Relaxed crystal structures

YIr3Ga2 (P6mm), relaxed in r2SCAN:
{"group": "P6mm", "cell": {"a": 5.533, "c": 3.881}, "sites": [["Y", "1a", 0, 0, 0.065], ["Ga", "2b", "1/3", "2/3", -0.0505], ["Ir", "3c", 0.5, 0, 0.4518]]}

YIr3GaSi (P-6m2), relaxed in r2SCAN:
{"group": "P-6m2", "cell": {"a": 5.543, "c": 3.731}, "sites": [["Y", "1a", 0, 0, 0], ["Si", "1c", "1/3", "2/3", 0], ["Ga", "1e", "2/3", "1/3", 0], ["Ir", "3k", 0.4969, 0.5031, 0.5]]}

YIr3GaSi (Imma), relaxed in r2SCAN:
{"group": "Imma", "cell": {"a": 5.559, "b": 7.44, "c": 9.623}, "sites": [["Y", "4e", 0, 0.25, 0.0044], ["Si", "4e", 0, 0.25, 0.346], ["Ga", "4e", 0, 0.25, 0.6786], ["Ir", "4b", 0, 0, 0.5], ["Ir", "8g", 0.25, 0.0224, 0.25]]}

YIr3GaSi (C2/m), relaxed in r2SCAN:
{"group": "I2/m", "cell": {"a": 5.56, "b": 7.41, "c": 9.628, "beta": 89.86}, "sites": [["Y", "4i", 0.777, 0, 0.7521], ["Si", "4i", 0.7204, 0, 0.0924], ["Ga", "4i", 0.7169, 0, 0.4274], ["Ir", "4f", 0.25, 0.25, 0.75], ["Ir", "4g", 0, 0.2121, 0], ["Ir", "4h", 0.5, 0.2474, 0]]}

YIr3GaSi (C2/m), relaxed in PBEsol:
{"group": "I2/m", "cell": {"a": 5.516, "b": 7.427, "c": 9.557, "beta": 89.87}, "sites": [["Y", "4i", 0.7782, 0, 0.7517], ["Si", "4i", 0.7169, 0, 0.0917], ["Ga", "4i", 0.7145, 0, 0.4267], ["Ir", "4f", 0.25, 0.25, 0.75], ["Ir", "4g", 0, 0.2117, 0], ["Ir", "4h", 0.5, 0.2501, 0]]}

YIr3GaSi (Pmma), relaxed in r2SCAN:
{"group": "Pmma", "cell": {"a": 5.538, "b": 3.742, "c": 9.589}, "sites": [["Y", "2e", 0.25, 0, 0.2481], ["Si", "2e", 0.25, 0, 0.9143], ["Ga", "2e", 0.25, 0, 0.5827], ["Ir", "2f", 0.25, 0.5, 0.7539], ["Ir", "2b", 0, 0.5, 0], ["Ir", "2d", 0, 0.5, 0.5]]}

YIr3BeSi (P-6m2), relaxed in r2SCAN:
{"group": "P-6m2", "cell": {"a": 5.474, "c": 3.535}, "sites": [["Y", "1a", 0, 0, 0], ["Be", "1c", "1/3", "2/3", 0], ["Si", "1e", "2/3", "1/3", 0], ["Ir", "3k", 0.4966, 0.5034, 0.5]]}
